Relaxed surfaces of V3As (Pm-3n)

Miller indices refer to the conventional cell with roughly a = 4.7 Å. A slab's termination, or an adsorbate's site, needn't be the most stable one. Unless it was free, the lattice is the bulk crystal's, which may come from another functional.

A (211) slab (10 As and 30 V atoms), relaxed in RPBE:
40
Lattice="6.7369 0 0 0 8.251 0 0 0 23.3115" pbc="T T F"
V 0.95 2.188 7.487
V 5.787 6.314 7.487
As 3.423 1.322 7.769
V 5.242 3.242 7.767
As 3.314 5.447 7.769
V 1.495 7.367 7.767
V 6.027 0.738 8.317
V 0.71 4.864 8.317
V 2.491 3.423 9.214
V 4.246 7.549 9.214
V 1.678 0.648 9.65
V 5.059 4.773 9.65
As 0.013 2.75 9.807
As 6.724 6.875 9.807
V 4.213 2.08 10.2
V 2.524 6.206 10.2
V 5.881 0.681 11.154
V 0.855 4.806 11.154
As 3.368 0 11.656
V 1.732 2.063 11.656
As 3.368 4.126 11.656
V 5.005 6.188 11.656
V 5.881 3.445 12.158
V 0.855 7.57 12.158
V 4.213 2.045 13.112
V 2.524 6.171 13.112
As 0.013 1.376 13.505
As 6.724 5.502 13.505
V 1.678 3.478 13.662
V 5.059 7.603 13.662
V 2.491 0.702 14.097
V 4.246 4.828 14.097
V 6.027 3.387 14.994
V 0.71 7.513 14.994
V 5.242 0.884 15.545
As 3.423 2.804 15.543
V 1.495 5.009 15.545
As 3.314 6.929 15.543
V 0.95 1.937 15.824
V 5.787 6.063 15.824

A (211) slab with H added as an adsorbate (10 As, 1 H and 30 V atoms), relaxed in RPBE with the first 22 atoms held:
41
Lattice="6.7369 0 0 0 8.251 0 0 0 23.3115" pbc="T T F"
V 0.95 2.188 6.237
V 5.787 6.314 6.237
As 3.423 1.322 6.519
V 5.242 3.242 6.517
As 3.314 5.447 6.519
V 1.495 7.367 6.517
V 6.027 0.738 7.067
V 0.71 4.864 7.067
V 2.491 3.423 7.964
V 4.246 7.549 7.964
V 1.678 0.648 8.4
V 5.059 4.773 8.4
As 0.013 2.75 8.557
As 6.724 6.875 8.557
V 4.213 2.08 8.95
V 2.524 6.206 8.95
V 5.881 0.681 9.904
V 0.855 4.806 9.904
As 3.368 0 10.406
V 1.732 2.063 10.406
As 3.368 4.126 10.406
V 5.005 6.188 10.406
V 5.88 3.447 10.907
V 0.852 7.569 10.912
V 4.207 2.045 11.85
V 2.524 6.173 11.865
As 0.013 1.378 12.254
As 6.729 5.506 12.255
V 1.683 3.478 12.409
V 5.055 7.608 12.411
V 2.489 0.695 12.847
V 4.253 4.832 12.85
V 6.037 3.389 13.742
V 0.706 7.504 13.769
V 5.251 0.866 14.305
As 3.443 2.789 14.279
V 1.503 4.982 14.286
As 3.309 6.933 14.296
V 0.963 1.987 14.576
V 5.761 6.037 14.565
H 0.078 0.391 15.221

A (211) slab with OH added as an adsorbate (10 As, 1 H, 1 O and 30 V atoms), relaxed in RPBE with the first 22 atoms held:
42
Lattice="6.7369 0 0 0 8.251 0 0 0 23.3115" pbc="T T F"
V 0.95 2.188 6.237
V 5.787 6.314 6.237
As 3.423 1.322 6.519
V 5.242 3.242 6.517
As 3.314 5.447 6.519
V 1.495 7.367 6.517
V 6.027 0.738 7.067
V 0.71 4.864 7.067
V 2.491 3.423 7.964
V 4.246 7.549 7.964
V 1.678 0.648 8.4
V 5.059 4.773 8.4
As 0.013 2.75 8.557
As 6.724 6.875 8.557
V 4.213 2.08 8.95
V 2.524 6.206 8.95
V 5.881 0.681 9.904
V 0.855 4.806 9.904
As 3.368 0 10.406
V 1.732 2.063 10.406
As 3.368 4.126 10.406
V 5.005 6.188 10.406
V 5.884 3.438 10.903
V 0.853 7.572 10.918
V 4.216 2.041 11.849
V 2.521 6.181 11.862
As 0.02 1.368 12.269
As 0.001 5.498 12.25
V 1.685 3.477 12.389
V 5.064 7.598 12.44
V 4.249 4.818 12.843
V 2.498 0.701 12.862
V 6.015 3.386 13.709
V 0.715 7.477 13.8
V 5.188 0.923 14.298
As 3.425 2.807 14.278
V 1.49 4.919 14.28
As 3.274 6.911 14.313
V 5.696 5.975 14.524
V 1.016 1.938 14.602
O 0.077 0.387 15.527
H 0.16 0.088 16.446

A (211) slab with OH added as an adsorbate (10 As, 1 H, 1 O and 30 V atoms), relaxed in RPBE with the first 22 atoms held:
42
Lattice="6.7369 0 0 0 8.251 0 0 0 23.3115" pbc="T T F"
V 0.95 2.188 6.237
V 5.787 6.314 6.237
As 3.423 1.322 6.519
V 5.242 3.242 6.517
As 3.314 5.447 6.519
V 1.495 7.367 6.517
V 6.027 0.738 7.067
V 0.71 4.864 7.067
V 2.491 3.423 7.964
V 4.246 7.549 7.964
V 1.678 0.648 8.4
V 5.059 4.773 8.4
As 0.013 2.75 8.557
As 6.724 6.875 8.557
V 4.213 2.08 8.95
V 2.524 6.206 8.95
V 5.881 0.681 9.904
V 0.855 4.806 9.904
As 3.368 0 10.406
V 1.732 2.063 10.406
As 3.368 4.126 10.406
V 5.005 6.188 10.406
V 5.88 3.437 10.9
V 0.854 7.581 10.912
V 4.208 2.046 11.865
V 2.526 6.172 11.854
As 6.722 5.503 12.231
As 0.021 1.377 12.293
V 1.68 3.491 12.391
V 5.066 7.601 12.419
V 2.509 0.687 12.842
V 4.23 4.81 12.844
V 6.018 3.436 13.676
V 0.742 7.473 13.707
As 3.368 2.753 14.279
V 1.483 4.952 14.288
As 3.292 6.901 14.289
V 5.292 0.932 14.388
V 5.772 6.035 14.536
V 0.873 1.899 14.731
O 6.405 1.217 16.134
H 6.046 1.947 16.673

A (211) slab with OH added as an adsorbate (10 As, 1 H, 1 O and 30 V atoms), relaxed in RPBE with the first 22 atoms held:
42
Lattice="6.7369 0 0 0 8.251 0 0 0 23.3115" pbc="T T F"
V 0.95 2.188 6.237
V 5.787 6.314 6.237
As 3.423 1.322 6.519
V 5.242 3.242 6.517
As 3.314 5.447 6.519
V 1.495 7.367 6.517
V 6.027 0.738 7.067
V 0.71 4.864 7.067
V 2.491 3.423 7.964
V 4.246 7.549 7.964
V 1.678 0.648 8.4
V 5.059 4.773 8.4
As 0.013 2.75 8.557
As 6.724 6.875 8.557
V 4.213 2.08 8.95
V 2.524 6.206 8.95
V 5.881 0.681 9.904
V 0.855 4.806 9.904
As 3.368 0 10.406
V 1.732 2.063 10.406
As 3.368 4.126 10.406
V 5.005 6.188 10.406
V 5.885 3.456 10.915
V 0.86 7.568 10.905
V 4.212 2.046 11.859
V 2.52 6.166 11.859
As 0.015 1.38 12.244
As 6.706 5.515 12.294
V 1.674 3.487 12.418
V 5.057 7.623 12.391
V 4.244 4.808 12.835
V 2.503 0.691 12.852
V 6.012 3.359 13.734
V 0.726 7.551 13.709
As 3.359 6.879 14.246
V 5.247 0.837 14.288
As 3.448 2.793 14.303
V 1.542 4.992 14.277
V 0.981 1.936 14.546
V 5.841 5.979 14.795
O 6.002 5.779 16.59
H 5.584 5.058 17.089
